Relaxed surfaces of La3Se3S10Hf5Ga (C2/m)

Miller indices refer to the conventional cell with roughly a = 6.2 Å, b = 17.9 Å, c = 18.9 Å, beta = 95.8°. A slab's termination, or an adsorbate's site, needn't be the most stable one. Unless it was free, the lattice is the bulk crystal's, which may come from another functional.

A (15-1) slab (8 Ga, 40 Hf, 24 La, 80 S and 24 Se atoms), relaxed in r2SCAN with the first 74 atoms held:
176
Lattice="17.8102 0 0 -3.7215 19.0285 0 0 0 29.4842" pbc="T T F"
La 3.826 18.933 12.438
La 0.801 3.738 12.494
S 1.845 9.23 12.62
S 5.376 9.191 12.646
S 8.972 9.231 12.625
S -1.769 9.238 12.661
S 12.473 9.237 12.65
Se 0.855 0.706 12.777
Se 11.814 3.165 13.055
S -0.025 13.669 13.206
S 3.571 13.708 13.186
S 7.102 13.669 13.211
S 10.717 13.661 13.171
S 14.285 13.663 13.182
La 11.868 0.133 13.338
La 5.121 3.967 13.393
Se 4.972 0.903 13.831
S 0.092 6.297 14.016
S 3.591 6.347 14.016
S 7.189 6.292 13.971
S 10.74 6.37 14.05
S 14.259 6.362 13.975
Hf 8.921 15.221 14.022
Hf -1.792 15.328 14.05
Se 15.966 3.281 14.062
Hf 1.755 15.229 14.074
Hf 12.507 15.226 14.064
Hf 5.336 15.328 14.056
La 16.048 0.254 14.392
Ga -1.807 11.615 14.356
La 9.107 3.969 14.514
Ga 5.43 11.637 14.551
Se 9.189 0.942 14.845
Hf 1.868 8.022 14.833
Hf 8.926 8.025 14.843
Hf 5.415 7.924 14.857
Hf 16.098 7.923 14.85
Hf 12.512 8.03 14.884
S 0.032 16.905 14.89
S 7.174 16.89 14.932
S 10.693 16.881 14.857
S 3.531 16.954 14.891
S 14.244 16.959 14.936
Se 2.372 3.32 15.076
La 2.223 0.256 15.514
La 13.286 4.09 15.569
S 0.052 9.543 15.721
S 3.648 9.583 15.7
S 7.148 9.589 15.725
S 10.716 9.59 15.736
S 14.331 9.582 15.695
Se 13.34 1.057 15.852
Se 6.489 3.517 16.13
S 5.392 14.013 16.246
S 1.778 14.021 16.287
S 8.961 14.015 16.257
S 12.461 14.021 16.282
S -1.754 14.06 16.261
La 6.544 0.485 16.413
La -0.203 4.319 16.468
Se 17.458 1.255 16.906
S 1.864 6.644 17.046
S 8.934 6.714 17.05
Se 10.641 3.633 17.137
S 12.577 6.649 17.091
S 5.416 6.722 17.125
S 16.076 6.699 17.092
Hf 3.596 15.573 17.098
Hf 7.183 15.578 17.139
Hf 14.24 15.581 17.149
Hf 0.011 15.68 17.132
Hf 10.693 15.679 17.125
Ga 10.678 11.966 17.432
La 10.723 0.606 17.468
S 0.166 5.572 7.605
S 7.129 5.353 7.855
S 3.667 5.252 8.023
S 10.684 4.999 8.139
S 14.37 4.873 8.393
La 1.676 3.194 8.551
Se 1.767 0.266 8.759
Hf 1.867 6.908 8.885
Hf 12.532 6.456 8.981
Hf 16.096 6.567 8.993
Hf 8.955 6.675 8.988
Hf 5.416 6.884 8.957
S 10.814 8.309 9.304
S 14.3 8.278 9.268
S 3.628 8.594 9.329
S -0.04 8.503 9.408
S 7.259 8.502 9.367
La 5.896 3.306 9.55
Se 6.055 0.445 9.747
S -1.753 13.623 9.765
S 1.85 13.627 9.837
S 5.288 13.646 9.843
S 8.952 13.703 9.809
S 12.394 13.697 9.778
Se 17.06 2.806 10.031
Ga -1.832 10.591 10.233
Ga 10.63 11.688 10.364
La 13.481 18.961 10.431
La 10.282 3.391 10.568
Ga 3.619 11.649 10.597
Se 10.203 0.57 10.912
Se 3.36 2.937 11.04
Hf 14.26 14.719 11.033
S 5.421 5.848 11.116
S 1.834 5.95 11.056
Hf 0.019 14.735 11.053
Hf 7.111 14.779 11.091
Hf 3.566 14.913 11.101
Hf 10.667 14.924 11.122
S 12.483 5.762 11.246
S 8.949 5.874 11.242
La -0.154 18.974 11.202
S 16.156 5.875 11.286
La 14.478 3.567 11.383
S -1.78 16.477 11.643
S 5.388 16.525 11.736
S 12.543 16.518 11.731
S 1.734 16.565 11.746
Se 14.529 0.624 11.773
Hf 3.642 7.607 11.831
Hf 10.767 7.608 11.847
Hf 7.195 7.662 11.835
S 8.851 16.543 11.761
Hf 14.24 7.609 11.859
Hf 0.066 7.663 11.911
Se 7.608 2.965 12.019
La 3.776 4.273 17.653
Se 3.935 1.277 17.832
Hf 0.111 8.309 17.76
Hf 3.579 8.371 17.764
Hf 14.386 8.416 17.815
Hf 7.13 8.47 17.845
S 5.334 17.32 17.799
S -1.792 17.415 17.803
S 12.5 17.367 17.772
Hf 10.735 8.346 17.866
S 1.826 17.323 17.876
S 8.925 17.419 17.886
Se 14.789 3.673 18.199
Ga -0.079 11.574 18.273
Ga 3.75 11.59 18.327
La 14.639 0.689 18.498
La 7.965 4.419 18.684
Se 8.093 1.445 18.8
S 1.827 9.639 19.021
Se 1.256 3.787 19.138
S -1.627 9.564 19.057
S 5.312 9.597 19.085
S 8.963 9.37 19.188
La 1.37 0.918 19.324
S 12.563 9.07 19.327
La 12.177 4.469 19.4
S 7.16 14.69 19.533
S 0.07 14.711 19.604
S 3.596 14.691 19.599
S 10.717 14.72 19.57
S 14.265 14.684 19.573
Se 12.185 1.574 19.937
Hf -1.757 16.38 19.967
Hf 5.37 16.391 20.03
Hf 12.513 16.459 19.989
Se 5.453 3.983 20.149
Hf 1.822 16.421 20.071
Hf 8.955 16.412 20.077
La 5.556 1.087 20.288
S -0.032 18.015 20.944
S 10.74 17.952 20.932
Se 9.749 4.078 21.051
S 14.308 17.878 21.06
La 9.666 1.079 21.24
S 3.621 17.92 21.185
S 7.121 17.467 21.511

A (001) slab (2 Ga, 10 Hf, 6 La, 20 S and 6 Se atoms), relaxed in r2SCAN with the first 17 atoms held:
44
Lattice="6.159 0 0 3.0795 8.9509 0 0 0 32.3767" pbc="T T F"
S 4.21 0 13.015
S 4.215 3.624 12.995
S 7.294 5.327 12.995
S 1.188 1.764 13.064
S 4.268 7.187 13.064
La 5.981 0 15.309
La 2.708 2.966 15.434
La 5.787 5.985 15.434
Se 2.801 0 16.143
Se 5.823 2.994 16.066
Se 2.743 5.957 16.066
Se 5.808 0 18.402
Se 2.786 2.994 18.479
Se 5.866 5.957 18.479
La 5.902 2.966 19.111
La 2.822 5.985 19.111
La 2.628 0 19.237
Ga 5.225 1.858 8.233
Ga 8.305 7.093 8.233
S 0.115 0 9.992
S 3.24 1.79 9.966
S 6.246 3.571 9.975
S 3.167 5.38 9.975
S 6.319 7.161 9.966
Hf 2.214 0 11.449
Hf 2.157 3.543 11.45
Hf 5.237 5.408 11.45
Hf 5.275 1.795 11.559
Hf 8.354 7.156 11.559
S 1.271 1.766 21.495
S 4.35 7.185 21.495
S 4.382 0 21.555
S 4.383 3.61 21.551
S 7.463 5.341 21.551
Hf 0.235 0 23.111
Hf 3.33 1.793 23.064
Hf 6.443 3.572 23.108
Hf 3.363 5.379 23.108
Hf 6.409 7.158 23.064
S 2.319 0 24.513
S 5.388 1.796 24.539
S 2.347 3.584 24.544
S 5.427 5.367 24.544
S 8.468 7.155 24.539

A (15-1) slab (8 Ga, 40 Hf, 24 La, 80 S and 24 Se atoms), relaxed in r2SCAN with the first 72 atoms held:
176
Lattice="17.8102 0 0 -3.7215 19.0285 0 0 0 27.6635" pbc="T T F"
Se 10.297 0.551 11.672
S 12.514 5.94 11.811
S 1.773 6.01 11.815
Se 3.48 2.929 11.903
S 5.416 5.945 11.857
S 8.915 5.995 11.857
S 16.065 6.018 11.89
Hf 0.022 14.874 11.905
Hf 7.08 14.877 11.915
Hf 14.246 14.869 11.863
Hf 3.532 14.976 11.891
Hf 10.66 14.976 11.897
Ga 3.517 11.263 12.197
La -0.159 18.93 12.233
La 14.432 3.617 12.355
Ga 10.755 11.285 12.391
Se 14.514 0.59 12.686
Hf 3.612 7.571 12.691
Hf 10.74 7.572 12.698
Hf 0.027 7.678 12.725
Hf 7.193 7.67 12.673
Hf 14.251 7.674 12.684
S -1.793 16.529 12.698
S 5.357 16.553 12.731
S 8.856 16.602 12.731
S 12.499 16.538 12.773
S 1.758 16.608 12.777
Se 7.697 2.968 12.916
La 0.801 3.738 13.41
La 3.826 18.933 13.354
S 1.845 9.23 13.536
S 8.972 9.231 13.541
S -1.769 9.238 13.577
S 5.376 9.191 13.562
S 12.473 9.237 13.566
Se 0.855 0.706 13.693
Se 11.814 3.165 13.971
S -0.025 13.669 14.122
S 3.571 13.708 14.101
S 7.102 13.669 14.127
S 10.717 13.661 14.087
S 14.285 13.663 14.098
La 11.868 0.133 14.254
La 5.121 3.967 14.309
Se 4.972 0.903 14.747
S 0.092 6.297 14.932
S 3.591 6.347 14.932
S 7.189 6.292 14.887
S 14.259 6.362 14.891
Hf 8.921 15.221 14.938
Se 15.966 3.281 14.978
S 10.74 6.37 14.966
Hf 1.755 15.229 14.99
Hf 12.507 15.226 14.98
Hf -1.792 15.328 14.966
Hf 5.336 15.328 14.972
La 16.048 0.254 15.308
Ga -1.807 11.615 15.272
La 9.107 3.969 15.43
Ga 5.43 11.637 15.467
Hf 1.868 8.022 15.749
Se 9.189 0.942 15.761
Hf 5.415 7.924 15.773
Hf 16.098 7.923 15.766
Hf 8.926 8.025 15.759
Hf 12.512 8.03 15.8
S 0.032 16.905 15.806
S 7.174 16.89 15.848
S 10.693 16.881 15.773
S 3.531 16.954 15.807
S 14.244 16.959 15.852
Se 2.372 3.32 15.992
S 7.206 13.52 7.52
S 3.598 13.321 7.615
S 14.274 13.337 7.638
S -0.099 13.375 7.569
S 10.6 13.389 7.625
Se 4.455 2.51 7.837
Ga 8.826 11.525 7.827
Ga -1.806 11.416 7.869
S 14.314 5.965 8.3
La 0.64 18.786 8.382
La 15.501 3.298 8.588
S 0.015 5.601 8.627
S 7.056 5.804 8.581
S 3.533 5.894 8.561
Se 15.487 0.393 8.653
S 10.677 5.604 8.738
Se 8.716 2.331 8.843
Hf 1.782 14.312 8.895
Hf 5.35 14.441 8.894
Hf 12.438 14.404 8.975
Hf -1.825 14.542 8.98
Hf 8.912 14.625 8.979
La 2.078 3.469 9.405
S 3.507 16.124 9.471
S 7.099 16.356 9.521
La 5.03 18.578 9.542
Se 1.926 0.387 9.638
S 0.057 16.153 9.56
S 10.775 16.213 9.598
S 14.184 16.179 9.594
Hf 8.911 7.065 9.713
Hf 12.471 7.051 9.683
Hf 16.056 7.098 9.742
Hf 1.757 7.188 9.746
Hf 5.344 7.176 9.789
Se 12.983 2.658 9.897
La 6.241 3.383 10.094
S 10.722 8.731 10.309
S 14.248 8.744 10.332
S -0.041 8.822 10.311
S 7.166 8.806 10.337
La 9.32 18.626 10.339
S 3.54 8.843 10.398
Se 6.084 0.338 10.643
Se 17.156 2.842 10.941
S -1.764 13.25 11.002
S 1.799 13.228 11.046
S 5.307 13.292 11.015
S 8.883 13.321 10.998
La 10.387 3.554 11.058
S 12.434 13.233 11.065
La 13.434 18.804 11.064
La 2.282 0.317 16.605
La 13.324 4.096 16.6
S 3.64 9.608 16.649
S 7.148 9.672 16.618
S 14.324 9.667 16.599
Se 13.323 1.029 16.723
S 0.065 9.579 16.666
S 10.712 9.65 16.662
Se 6.585 3.533 17.02
La -0.373 4.274 17.325
S 1.781 14.093 17.326
S 5.407 14.057 17.265
S 12.51 14.156 17.331
S 8.988 14.078 17.352
S -1.774 14.169 17.355
La 6.428 0.488 17.569
Se 17.497 1.213 17.767
Hf 3.604 15.724 17.875
Hf 7.19 15.711 17.917
Hf 10.702 15.801 17.922
Se 10.743 3.484 18.026
Hf 0.037 15.834 17.95
Hf 14.287 15.849 17.981
La 3.917 4.321 18.122
S 1.848 6.544 18.142
S 8.891 6.746 18.103
S 12.574 6.72 18.07
S 15.982 6.687 18.066
S 5.44 6.775 18.192
La 10.592 0.402 18.259
Hf 0.035 8.274 18.684
Hf 10.773 8.358 18.683
Hf 14.32 8.495 18.689
Se 3.953 1.54 18.82
Hf 3.597 8.458 18.77
Hf 7.165 8.587 18.768
S -1.73 17.296 18.926
Se 14.992 3.478 19.011
S 8.932 17.298 19.036
La 14.978 0.573 19.075
S 5.415 17.006 19.103
S 1.892 17.095 19.083
La 8.307 4.114 19.281
S 12.444 16.935 19.364
Se 8.214 1.361 19.826
Ga 0.122 11.374 19.837
Ga 10.754 11.484 19.794
S -1.652 9.511 20.039
S 5.35 9.579 20.048
S 12.484 9.562 20.026
S 1.742 9.379 20.144
S 9.046 9.524 20.094

A (010) slab (4 Ga, 20 Hf, 12 La, 40 S and 12 Se atoms), relaxed in r2SCAN:
88
Lattice="6.159 0 0 1.8545 18.9051 0 0 0 31.8388" pbc="T T F"
S 1.925 6.979 7.646
S 6.089 11.926 7.646
S 5.727 4.353 7.659
S 2.286 14.552 7.659
Hf 3.897 5.805 8.33
Hf 4.117 13.1 8.33
Se 1.532 1.175 8.475
Se 6.482 17.73 8.475
La 4.626 1.791 8.658
La 3.387 17.114 8.658
Ga 0.927 9.453 9.101
Hf 0.85 5.704 9.542
Hf 7.163 13.201 9.542
S 5.084 7.387 9.692
S 2.929 11.518 9.692
S 2.883 4.103 9.751
S 5.131 14.802 9.751
S 5.988 4.262 11.407
Hf 3.964 5.823 11.449
S 1.857 7.217 11.377
S 6.157 11.688 11.377
Hf 4.049 13.082 11.449
S 2.026 14.644 11.407
Se 4.64 1.133 11.514
La 1.628 1.962 11.464
La 6.386 16.943 11.464
Se 3.374 17.772 11.514
S 2.952 4.202 13.217
Hf 0.891 5.736 13.19
S 5.032 7.318 13.219
S 2.981 11.587 13.219
Hf 7.123 13.169 13.19
S 5.061 14.703 13.217
Ga 0.927 9.453 13.266
Se 1.492 1.196 14.448
La 4.524 1.861 14.447
La 3.49 17.044 14.447
Se 6.522 17.709 14.448
Hf 3.954 5.848 14.916
Hf 4.06 13.057 14.916
S 1.868 7.254 15.006
S 6.145 11.651 15.006
S 6.003 4.309 15.061
S 2.011 14.596 15.061
S 2.923 4.309 16.778
S 4.948 7.254 16.832
S 3.066 11.651 16.832
S 5.09 14.596 16.778
Hf 0.874 5.848 16.922
Hf 7.139 13.057 16.922
Se 4.571 1.196 17.391
La 1.444 1.861 17.392
La 6.569 17.044 17.392
Se 3.442 17.709 17.391
S 6.032 4.202 18.622
Hf 3.97 5.736 18.649
S 1.953 7.318 18.62
Ga 4.007 9.453 18.573
S 6.061 11.587 18.62
Hf 4.043 13.169 18.649
S 1.982 14.703 18.622
Se 1.56 1.133 20.325
Se 6.453 17.772 20.325
La 4.707 1.962 20.375
S 2.908 4.262 20.432
Hf 0.885 5.823 20.389
Hf 7.129 13.082 20.389
S 5.105 14.644 20.432
La 3.306 16.943 20.375
S 4.936 7.217 20.462
S 3.077 11.688 20.462
S 5.962 4.103 22.088
S 2.005 7.387 22.147
S 6.009 11.518 22.147
S 2.051 14.802 22.088
Hf 3.93 5.704 22.297
Hf 4.084 13.201 22.297
Ga 4.007 9.453 22.737
La 1.547 1.791 23.181
La 6.467 17.114 23.181
Se 4.611 1.175 23.363
Se 3.402 17.73 23.363
Hf 0.817 5.805 23.509
Hf 7.196 13.1 23.509
S 2.648 4.353 24.18
S 5.004 6.979 24.193
S 3.009 11.926 24.193
S 5.366 14.552 24.18

A (20-1) slab (8 Ga, 40 Hf, 24 La, 80 S and 24 Se atoms), relaxed in r2SCAN:
176
Lattice="17.9018 0 0 8.9509 18.9448 0 0 0 27.5698" pbc="T T F"
S 5.369 4.53 7.652
S 12.533 4.53 7.652
S 16.071 12.146 7.837
S 19.732 12.146 7.837
S 8.951 4.027 7.94
S 1.876 3.958 7.98
S 16.025 3.958 7.98
S 8.951 11.652 8.031
S 12.449 11.825 7.965
S 23.355 11.825 7.965
Ga 6.974 9.761 8.227
Ga 10.928 9.761 8.227
Se 11.919 17.461 9.101
Se 17.902 17.536 9.079
Se 23.885 17.461 9.101
Hf 17.902 5.135 9.188
Hf 3.641 5.334 9.185
Hf 7.131 5.273 9.187
Hf 10.771 5.273 9.187
Hf 14.261 5.334 9.185
Hf 17.902 12.785 9.298
La 8.951 17.056 9.268
Se 5.933 0.957 9.35
Se 11.968 0.957 9.35
Se 17.902 0.954 9.426
La 2.929 1.546 9.41
La 14.973 1.546 9.41
Hf 14.289 12.683 9.412
Hf 21.514 12.683 9.412
La 14.916 16.975 9.36
La 20.888 16.975 9.36
Hf 7.207 12.717 9.52
Hf 10.695 12.717 9.52
La 8.951 1.649 9.597
S 8.951 6.82 10.011
S 16.146 6.774 10.018
S 19.657 6.774 10.018
S 5.401 6.879 10.132
S 12.5 6.879 10.132
S 8.951 14.332 10.336
S 12.565 14.275 10.367
S 23.239 14.275 10.367
S 16.121 14.378 10.358
S 19.683 14.378 10.358
S 3.677 3.83 11.091
S 7.195 3.82 11.126
S 10.707 3.82 11.126
S 14.225 3.83 11.091
S 17.902 3.807 11.139
S 17.902 11.274 11.183
S 7.162 11.118 11.289
S 10.74 11.118 11.289
S 14.333 11.172 11.277
S 21.471 11.172 11.277
La 17.902 16.468 11.992
Ga 16.045 8.854 12.171
Ga 19.758 8.854 12.171
La 11.944 16.564 12.171
La 23.859 16.564 12.171
Se 8.951 17.31 12.159
Se 14.918 17.265 12.231
Se 20.885 17.265 12.231
Se 2.978 0.677 12.338
Se 14.924 0.677 12.338
Hf 16.086 5.281 12.261
Hf 19.718 5.281 12.261
Hf 5.384 5.425 12.261
Hf 8.951 5.439 12.277
Hf 12.518 5.425 12.261
Se 8.951 0.644 12.418
La 5.955 1.366 12.375
La 11.946 1.366 12.375
Hf 8.951 12.603 12.416
Hf 12.48 12.591 12.444
Hf 23.324 12.591 12.444
Hf 16.097 12.687 12.415
Hf 19.707 12.687 12.415
La 17.902 1.388 12.591
S 3.557 6.847 13.226
S 14.344 6.847 13.226
S 17.902 6.777 13.2
S 7.163 6.852 13.324
S 10.739 6.852 13.324
S 14.271 14.091 13.471
S 17.902 14.075 13.537
S 21.533 14.091 13.471
S 7.191 14.174 13.451
S 10.711 14.174 13.451
S 8.951 3.675 14.032
S 1.76 3.576 14.118
S 16.142 3.576 14.118
S 5.32 3.659 14.098
S 12.582 3.659 14.098
S 16.114 10.898 14.246
S 19.689 10.898 14.246
S 5.393 10.903 14.343
S 12.508 10.903 14.343
S 8.951 10.973 14.37
La 8.951 16.362 14.979
Hf 3.529 5.159 15.126
Hf 14.373 5.159 15.126
Hf 7.146 5.063 15.154
Hf 10.756 5.063 15.154
Hf 17.902 5.147 15.154
La 14.906 16.384 15.195
La 20.897 16.384 15.195
Se 11.929 17.073 15.231
Se 17.902 17.106 15.152
Se 23.875 17.073 15.231
Se 5.967 0.485 15.339
Se 11.934 0.485 15.339
Hf 14.335 12.325 15.309
Hf 17.902 12.311 15.293
Hf 21.469 12.325 15.309
Hf 7.135 12.469 15.309
Hf 10.767 12.469 15.309
Se 17.902 0.44 15.411
La 2.993 1.186 15.399
La 14.908 1.186 15.399
Ga 7.095 8.896 15.399
Ga 10.807 8.896 15.399
La 8.951 1.282 15.578
S 5.382 6.578 16.293
S 12.52 6.578 16.293
S 16.113 6.632 16.281
S 19.691 6.632 16.281
S 8.951 6.476 16.387
S 8.951 13.943 16.431
S 16.146 13.929 16.443
S 19.658 13.929 16.443
S 12.628 13.92 16.479
S 23.176 13.92 16.479
S 7.17 3.372 17.212
S 10.732 3.372 17.212
S 17.902 3.418 17.234
S 3.614 3.475 17.203
S 14.288 3.475 17.203
S 14.352 10.871 17.437
S 21.451 10.871 17.437
S 17.902 10.93 17.559
S 7.195 10.976 17.552
S 10.706 10.976 17.552
Hf 16.157 5.033 18.049
Hf 19.646 5.033 18.049
La 17.902 16.101 17.973
Se 8.951 16.796 18.143
La 5.965 0.775 18.21
La 11.937 0.775 18.21
Hf 5.339 5.067 18.158
Hf 12.563 5.067 18.158
La 11.88 16.204 18.16
La 23.924 16.204 18.16
Se 14.884 16.793 18.22
Se 20.919 16.793 18.22
La 17.902 0.694 18.302
Hf 8.951 4.965 18.272
Hf 12.592 12.416 18.385
Hf 23.211 12.416 18.385
Hf 16.082 12.477 18.383
Hf 19.722 12.477 18.383
Hf 8.951 12.615 18.382
Se 8.951 0.214 18.491
Se 2.968 0.289 18.469
Se 14.934 0.289 18.469
Ga 15.925 7.989 19.343
Ga 19.879 7.989 19.343
S 17.902 6.098 19.539
S 3.498 5.925 19.605
S 14.404 5.925 19.605
S 17.902 13.723 19.63
S 7.075 13.792 19.589
S 10.827 13.792 19.589
S 7.12 5.603 19.733
S 10.781 5.603 19.733
S 14.32 13.22 19.918
S 21.484 13.22 19.918
